Relaxed structures from a DFT study of these cases:
- Ni on Si's site in CoSi2 (Fm-3m)
- interstitial Ni in CoSi2 (Fm-3m)
- Ni on Co's site in CoSi2 (Fm-3m)

They can include metastable forms and reference structures, such as a clean host or a free molecule. Learned potentials proposed many of the starting structures, and made any amorphous part.

A periodic cell (Co64NiSi128), relaxed in r2SCAN:
193
Lattice="0 10.632 10.632 10.632 0 10.632 10.632 10.632 0" pbc="T T T"
Co 7.974 7.974 0.005
Co 2.658 2.658 0.098
Si 1.248 1.248 1.248
Si 4.068 4.068 1.248
Si 6.651 6.651 1.331
Si 9.297 9.297 1.331
Co 2.658 0.098 2.658
Co 0.098 2.658 2.658
Ni 2.658 2.658 2.658
Co 5.218 2.658 2.658
Co 2.658 5.218 2.658
Si 6.64 3.984 3.984
Si 3.984 6.64 3.984
Si 9.304 6.644 3.98
Si 6.651 6.651 3.985
Si 6.644 9.304 3.98
Si 9.297 9.297 3.985
Si 11.964 9.308 3.984
Si 9.308 11.964 3.984
Si 4.068 1.248 4.068
Si 1.248 4.068 4.068
Si 4.068 4.068 4.068
Si 11.88 11.88 4.068
Co 2.658 2.658 5.218
Co 5.347 5.347 5.347
Co 10.631 5.317 5.317
Co 7.974 7.974 5.311
Co 5.317 10.631 5.317
Co 10.601 10.601 5.347
Si 3.984 3.984 6.64
Si 9.304 3.98 6.644
Si 9.305 6.643 6.643
Si 11.968 6.644 6.644
Si 3.98 9.304 6.644
Si 6.643 9.305 6.643
Si 6.644 11.968 6.644
Si 11.964 11.964 6.64
Si 14.616 11.964 6.64
Si 11.964 14.616 6.64
Si 6.651 1.331 6.651
Si 6.651 3.985 6.651
Si 1.331 6.651 6.651
Si 3.985 6.651 6.651
Si 6.661 6.661 6.661
Si 9.286 9.286 6.661
Si 11.963 9.297 6.651
Si 14.617 9.297 6.651
Si 9.297 11.963 6.651
Si 9.297 14.617 6.651
Co 7.974 0.005 7.974
Co 7.974 5.311 7.974
Co 0.005 7.974 7.974
Co 5.311 7.974 7.974
Co 10.637 7.974 7.974
Co 15.943 7.974 7.974
Co 7.974 10.637 7.974
Co 13.29 10.644 7.966
Co 10.644 13.29 7.966
Co 15.936 13.29 7.966
Co 7.974 15.943 7.974
Co 13.29 15.936 7.966
Si 9.297 1.331 9.297
Si 6.644 3.98 9.304
Si 9.297 3.985 9.297
Si 11.964 3.984 9.308
Si 3.98 6.644 9.304
Si 6.643 6.643 9.305
Si 9.286 6.661 9.286
Si 11.963 6.651 9.297
Si 14.617 6.651 9.297
Si 1.331 9.297 9.297
Si 3.985 9.297 9.297
Si 6.661 9.286 9.286
Si 9.305 9.305 9.305
Si 11.968 9.304 9.304
Si 14.612 9.304 9.304
Si 17.275 9.305 9.305
Si 3.984 11.964 9.308
Si 6.651 11.963 9.297
Si 9.304 11.968 9.304
Si 11.961 11.961 9.308
Si 14.619 11.961 9.308
Si 17.276 11.968 9.304
Si 6.651 14.617 9.297
Si 9.304 14.612 9.304
Si 11.961 14.619 9.308
Si 14.619 14.619 9.308
Si 9.305 17.275 9.305
Si 11.968 17.276 9.304
Co 5.317 5.317 10.631
Co 10.601 5.347 10.601
Co 7.974 7.974 10.637
Co 13.29 7.966 10.644
Co 5.347 10.601 10.601
Co 10.631 10.631 10.631
Co 15.949 10.631 10.631
Co 7.966 13.29 10.644
Co 13.29 13.29 10.633
Co 18.614 13.29 10.644
Co 10.631 15.949 10.631
Co 13.29 18.614 10.644
Si 11.88 4.068 11.88
Si 4.068 11.88 11.88
Si 9.308 3.984 11.964
Si 6.644 6.644 11.968
Si 11.964 6.64 11.964
Si 14.616 6.64 11.964
Si 9.297 6.651 11.963
Si 3.984 9.308 11.964
Si 6.651 9.297 11.963
Si 9.304 9.304 11.968
Si 11.961 9.308 11.961
Si 14.619 9.308 11.961
Si 17.276 9.304 11.968
Si 6.64 11.964 11.964
Si 9.308 11.961 11.961
Si 11.96 11.96 11.96
Si 14.62 11.96 11.96
Si 17.272 11.961 11.961
Si 19.94 11.964 11.964
Si 6.64 14.616 11.964
Si 9.308 14.619 11.961
Si 11.96 14.62 11.96
Si 14.62 14.62 11.96
Si 17.272 14.619 11.961
Si 9.304 17.276 11.968
Si 11.961 17.272 11.961
Si 14.619 17.272 11.961
Si 11.964 19.94 11.964
Co 10.644 7.966 13.29
Co 15.936 7.966 13.29
Co 7.966 10.644 13.29
Co 13.29 10.633 13.29
Co 18.614 10.644 13.29
Co 10.633 13.29 13.29
Co 15.947 13.29 13.29
Co 7.966 15.936 13.29
Co 13.29 15.947 13.29
Co 18.614 15.936 13.29
Co 10.644 18.614 13.29
Co 15.936 18.614 13.29
Si 11.964 6.64 14.616
Si 9.297 6.651 14.617
Si 6.651 9.297 14.617
Si 9.304 9.304 14.612
Si 11.961 9.308 14.619
Si 14.619 9.308 14.619
Si 6.64 11.964 14.616
Si 9.308 11.961 14.619
Si 11.96 11.96 14.62
Si 14.62 11.96 14.62
Si 17.272 11.961 14.619
Si 9.308 14.619 14.619
Si 11.96 14.62 14.62
Si 14.62 14.62 14.62
Si 17.272 14.619 14.619
Si 19.94 14.616 14.616
Si 11.961 17.272 14.619
Si 14.619 17.272 14.619
Si 17.276 17.276 14.612
Si 14.616 19.94 14.616
Co 7.974 7.974 15.943
Co 13.29 7.966 15.936
Co 10.631 10.631 15.949
Co 7.966 13.29 15.936
Co 13.29 13.29 15.947
Co 18.614 13.29 15.936
Co 15.949 15.949 15.949
Co 13.29 18.614 15.936
Co 21.233 15.979 15.979
Co 15.979 21.233 15.979
Si 9.305 9.305 17.275
Si 11.968 9.304 17.276
Si 9.304 11.968 17.276
Si 11.961 11.961 17.272
Si 14.619 11.961 17.272
Si 11.961 14.619 17.272
Si 14.619 14.619 17.272
Si 17.276 14.612 17.276
Si 14.612 17.276 17.276
Si 17.275 17.275 17.275
Si 19.918 17.293 17.293
Si 17.293 19.918 17.293
Co 13.29 10.644 18.614
Co 10.644 13.29 18.614
Co 15.936 13.29 18.614
Co 13.29 15.936 18.614
Si 11.964 11.964 19.94
Si 14.616 14.616 19.94
Si 17.293 17.293 19.918
Si 19.918 19.918 19.918
Co 15.979 15.979 21.233
Co 21.233 21.233 21.233

A periodic cell (Co63NiSi128), relaxed in r2SCAN:
192
Lattice="0 10.632 10.632 10.632 0 10.632 10.632 10.632 0" pbc="T T T"
Ni 0 0 0
Co 2.654 2.654 0
Co 5.316 5.316 0
Co 7.978 7.978 0
Si 1.344 1.344 1.344
Si 3.986 3.986 1.328
Si 6.646 6.646 1.328
Si 9.288 9.288 1.344
Co 2.654 0 2.654
Co 0 2.654 2.654
Co 5.316 2.658 2.658
Co 2.658 5.316 2.658
Co 7.974 5.316 2.658
Co 5.316 7.974 2.658
Co 10.632 7.978 2.654
Co 7.978 10.632 2.654
Si 3.986 1.328 3.986
Si 1.328 3.986 3.986
Si 3.987 3.987 3.987
Si 6.645 3.987 3.987
Si 3.987 6.645 3.987
Si 6.645 6.645 3.987
Si 9.304 6.646 3.986
Si 6.646 9.304 3.986
Si 9.302 9.302 3.992
Si 11.962 9.302 3.992
Si 9.302 11.962 3.992
Si 11.962 11.962 3.992
Co 5.316 0 5.316
Co 2.658 2.658 5.316
Co 7.974 2.658 5.316
Co 0 5.316 5.316
Co 5.316 5.316 5.316
Co 10.632 5.316 5.316
Co 2.658 7.974 5.316
Co 7.974 7.974 5.316
Co 13.29 7.974 5.316
Co 5.316 10.632 5.316
Co 10.632 10.632 5.316
Co 7.974 13.29 5.316
Si 6.646 1.328 6.646
Si 3.987 3.987 6.645
Si 6.645 3.987 6.645
Si 9.304 3.986 6.646
Si 1.328 6.646 6.646
Si 3.987 6.645 6.645
Si 6.645 6.645 6.645
Si 9.303 6.645 6.645
Si 11.961 6.645 6.645
Si 3.986 9.304 6.646
Si 6.645 9.303 6.645
Si 9.303 9.303 6.646
Si 11.961 9.303 6.646
Si 14.619 9.303 6.645
Si 6.645 11.961 6.645
Si 9.303 11.961 6.646
Si 11.961 11.961 6.646
Si 14.619 11.961 6.645
Si 9.303 14.619 6.645
Si 11.961 14.619 6.645
Co 7.978 0 7.978
Co 5.316 2.658 7.974
Co 10.632 2.654 7.978
Co 2.658 5.316 7.974
Co 7.974 5.316 7.974
Co 13.29 5.316 7.974
Co 0 7.978 7.978
Co 5.316 7.974 7.974
Co 10.632 7.974 7.974
Co 15.948 7.974 7.974
Co 2.654 10.632 7.978
Co 7.974 10.632 7.974
Co 13.29 10.632 7.974
Co 5.316 13.29 7.974
Co 10.632 13.29 7.974
Co 7.974 15.948 7.974
Si 9.288 1.344 9.288
Si 6.646 3.986 9.304
Si 9.302 3.992 9.302
Si 11.962 3.992 9.302
Si 3.986 6.646 9.304
Si 6.645 6.645 9.303
Si 9.303 6.646 9.303
Si 11.961 6.646 9.303
Si 14.619 6.645 9.303
Si 1.344 9.288 9.288
Si 3.992 9.302 9.302
Si 6.646 9.303 9.303
Si 9.303 9.303 9.303
Si 11.961 9.303 9.303
Si 14.618 9.303 9.303
Si 17.272 9.302 9.302
Si 3.992 11.962 9.302
Si 6.646 11.961 9.303
Si 9.303 11.961 9.303
Si 11.961 11.961 9.303
Si 14.618 11.961 9.303
Si 17.272 11.962 9.302
Si 6.645 14.619 9.303
Si 9.303 14.618 9.303
Si 11.961 14.618 9.303
Si 14.619 14.619 9.303
Si 9.302 17.272 9.302
Si 11.962 17.272 9.302
Co 7.978 2.654 10.632
Co 5.316 5.316 10.632
Co 10.632 5.316 10.632
Co 2.654 7.978 10.632
Co 7.974 7.974 10.632
Co 13.29 7.974 10.632
Co 5.316 10.632 10.632
Co 10.632 10.632 10.632
Co 15.948 10.632 10.632
Co 7.974 13.29 10.632
Co 13.29 13.29 10.632
Co 10.632 15.948 10.632
Si 9.302 3.992 11.962
Si 11.962 3.992 11.962
Si 6.645 6.645 11.961
Si 9.303 6.646 11.961
Si 11.961 6.646 11.961
Si 14.619 6.645 11.961
Si 3.992 9.302 11.962
Si 6.646 9.303 11.961
Si 9.303 9.303 11.961
Si 11.961 9.303 11.961
Si 14.618 9.303 11.961
Si 17.272 9.302 11.962
Si 3.992 11.962 11.962
Si 6.646 11.961 11.961
Si 9.303 11.961 11.961
Si 11.961 11.961 11.961
Si 14.618 11.961 11.961
Si 17.272 11.962 11.962
Si 19.92 11.976 11.976
Si 6.645 14.619 11.961
Si 9.303 14.618 11.961
Si 11.961 14.618 11.961
Si 14.619 14.619 11.961
Si 17.278 14.618 11.959
Si 9.302 17.272 11.962
Si 11.962 17.272 11.962
Si 14.618 17.278 11.959
Si 11.976 19.92 11.976
Co 7.974 5.316 13.29
Co 5.316 7.974 13.29
Co 10.632 7.974 13.29
Co 7.974 10.632 13.29
Co 13.29 10.632 13.29
Co 10.632 13.29 13.29
Co 15.948 13.29 13.29
Co 13.29 15.948 13.29
Si 9.303 6.645 14.619
Si 11.961 6.645 14.619
Si 6.645 9.303 14.619
Si 9.303 9.303 14.618
Si 11.961 9.303 14.618
Si 14.619 9.303 14.619
Si 6.645 11.961 14.619
Si 9.303 11.961 14.618
Si 11.961 11.961 14.618
Si 14.619 11.961 14.619
Si 17.278 11.959 14.618
Si 9.303 14.619 14.619
Si 11.961 14.619 14.619
Si 14.619 14.619 14.619
Si 17.277 14.619 14.619
Si 19.936 14.618 14.618
Si 11.959 17.278 14.618
Si 14.619 17.277 14.619
Si 17.277 17.277 14.619
Si 14.618 19.936 14.618
Co 7.974 7.974 15.948
Co 10.632 10.632 15.948
Co 13.29 13.29 15.948
Co 15.948 15.948 15.948
Si 9.302 9.302 17.272
Si 11.962 9.302 17.272
Si 9.302 11.962 17.272
Si 11.962 11.962 17.272
Si 14.618 11.959 17.278
Si 11.959 14.618 17.278
Si 14.619 14.619 17.277
Si 17.277 14.619 17.277
Si 14.619 17.277 17.277
Si 17.277 17.277 17.277
Si 19.936 17.278 17.278
Si 17.278 19.936 17.278
Si 11.976 11.976 19.92
Si 14.618 14.618 19.936
Si 17.278 17.278 19.936
Si 19.92 19.92 19.92

A periodic cell (Co64NiSi127), relaxed in r2SCAN:
192
Lattice="0 10.632 10.632 10.632 0 10.632 10.632 10.632 0" pbc="T T T"
Co 0.008 0.008 0.008
Co 2.65 2.65 0.008
Ni 1.329 1.329 1.329
Si 3.994 3.994 1.325
Si 6.645 6.645 1.323
Si 9.296 9.296 1.325
Co 2.65 0.008 2.65
Co 0.008 2.65 2.65
Co 5.312 2.66 2.66
Co 2.66 5.312 2.66
Co 7.973 5.316 2.656
Co 5.316 7.973 2.656
Co 10.63 7.978 2.66
Co 7.978 10.63 2.66
Si 3.994 1.325 3.994
Si 1.325 3.994 3.994
Si 3.992 3.992 3.992
Si 6.647 3.989 3.989
Si 3.989 6.647 3.989
Si 6.645 6.645 3.984
Si 9.301 6.643 3.989
Si 6.643 9.301 3.989
Si 9.298 9.298 3.992
Si 11.965 9.296 3.994
Si 9.296 11.965 3.994
Si 11.961 11.961 3.994
Co 2.66 2.66 5.312
Co 7.973 2.656 5.316
Co 5.318 5.318 5.318
Co 10.634 5.316 5.316
Co 2.656 7.973 5.316
Co 7.971 7.971 5.318
Co 5.316 10.634 5.316
Co 10.63 10.63 5.312
Si 6.645 1.323 6.645
Si 3.989 3.989 6.647
Si 6.645 3.984 6.645
Si 9.301 3.989 6.643
Si 1.323 6.645 6.645
Si 3.984 6.645 6.645
Si 6.645 6.645 6.645
Si 9.306 6.645 6.645
Si 11.966 6.645 6.645
Si 3.989 9.301 6.643
Si 6.645 9.306 6.645
Si 9.301 9.301 6.647
Si 11.961 9.302 6.646
Si 14.617 9.305 6.645
Si 6.645 11.966 6.645
Si 9.302 11.961 6.646
Si 11.961 11.961 6.643
Si 14.62 11.961 6.646
Si 9.305 14.617 6.645
Si 11.961 14.62 6.646
Co 5.316 2.656 7.973
Co 10.63 2.66 7.978
Co 2.656 5.316 7.973
Co 7.971 5.318 7.971
Co 5.318 7.971 7.971
Co 10.634 7.973 7.973
Co 15.947 7.975 7.975
Co 2.66 10.63 7.978
Co 7.973 10.634 7.973
Co 13.288 10.634 7.974
Co 10.634 13.288 7.974
Co 7.975 15.947 7.975
Si 9.296 1.325 9.296
Si 6.643 3.989 9.301
Si 9.298 3.992 9.298
Si 11.965 3.994 9.296
Si 3.989 6.643 9.301
Si 6.645 6.645 9.306
Si 9.301 6.647 9.301
Si 11.961 6.646 9.302
Si 14.617 6.645 9.305
Si 1.325 9.296 9.296
Si 3.992 9.298 9.298
Si 6.647 9.301 9.301
Si 9.302 9.302 9.302
Si 11.962 9.302 9.302
Si 14.619 9.303 9.303
Si 17.277 9.305 9.305
Si 3.994 11.965 9.296
Si 6.646 11.961 9.302
Si 9.302 11.962 9.302
Si 11.961 11.961 9.305
Si 14.62 11.96 9.302
Si 17.276 11.961 9.302
Si 6.645 14.617 9.305
Si 9.303 14.619 9.303
Si 11.96 14.62 9.302
Si 14.62 14.62 9.302
Si 9.305 17.277 9.305
Si 11.961 17.276 9.302
Co 7.978 2.66 10.63
Co 5.316 5.316 10.634
Co 10.63 5.312 10.63
Co 2.66 7.978 10.63
Co 7.973 7.973 10.634
Co 13.288 7.974 10.634
Co 5.312 10.63 10.63
Co 10.631 10.631 10.631
Co 15.948 10.634 10.634
Co 7.974 13.288 10.634
Co 13.291 13.291 10.631
Co 10.634 15.948 10.634
Si 9.296 3.994 11.965
Si 11.961 3.994 11.961
Si 6.645 6.645 11.966
Si 9.302 6.646 11.961
Si 11.961 6.643 11.961
Si 14.62 6.646 11.961
Si 3.994 9.296 11.965
Si 6.646 9.302 11.961
Si 9.302 9.302 11.962
Si 11.961 9.305 11.961
Si 14.62 9.302 11.96
Si 17.276 9.302 11.961
Si 3.994 11.961 11.961
Si 6.643 11.961 11.961
Si 9.305 11.961 11.961
Si 11.961 11.961 11.961
Si 14.617 11.961 11.961
Si 17.279 11.961 11.961
Si 19.928 11.961 11.961
Si 6.646 14.62 11.961
Si 9.302 14.62 11.96
Si 11.961 14.617 11.961
Si 14.62 14.62 11.962
Si 17.276 14.62 11.961
Si 9.302 17.276 11.961
Si 11.961 17.279 11.961
Si 14.62 17.276 11.961
Si 11.961 19.928 11.961
Co 10.634 7.974 13.288
Co 7.974 10.634 13.288
Co 13.291 10.631 13.291
Co 10.631 13.291 13.291
Co 15.948 13.288 13.288
Co 13.288 15.948 13.288
Co 18.608 15.946 13.293
Co 15.946 18.608 13.293
Si 9.305 6.645 14.617
Si 11.961 6.646 14.62
Si 6.645 9.305 14.617
Si 9.303 9.303 14.619
Si 11.96 9.302 14.62
Si 14.62 9.302 14.62
Si 6.646 11.961 14.62
Si 9.302 11.96 14.62
Si 11.961 11.961 14.617
Si 14.62 11.962 14.62
Si 17.276 11.961 14.62
Si 9.302 14.62 14.62
Si 11.962 14.62 14.62
Si 14.619 14.619 14.619
Si 17.277 14.617 14.617
Si 19.947 14.607 14.607
Si 11.961 17.276 14.62
Si 14.617 17.277 14.617
Si 17.277 17.277 14.62
Si 14.607 19.947 14.607
Co 7.975 7.975 15.947
Co 10.634 10.634 15.948
Co 13.288 13.288 15.948
Co 18.608 13.293 15.946
Co 15.947 15.947 15.947
Co 21.261 15.946 15.946
Co 13.293 18.608 15.946
Co 15.946 21.261 15.946
Si 9.305 9.305 17.277
Si 11.961 9.302 17.276
Si 9.302 11.961 17.276
Si 11.961 11.961 17.279
Si 14.62 11.961 17.276
Si 11.961 14.62 17.276
Si 14.617 14.617 17.277
Si 17.277 14.62 17.277
Si 14.62 17.277 17.277
Si 17.277 17.277 17.277
Si 19.934 17.277 17.277
Si 17.277 19.934 17.277
Co 15.946 13.293 18.608
Co 13.293 15.946 18.608
Co 21.261 18.608 18.608
Co 18.608 21.261 18.608
Si 11.961 11.961 19.928
Si 14.607 14.607 19.947
Si 17.277 17.277 19.934
Si 19.947 19.947 19.947
Co 15.946 15.946 21.261
Co 18.608 18.608 21.261
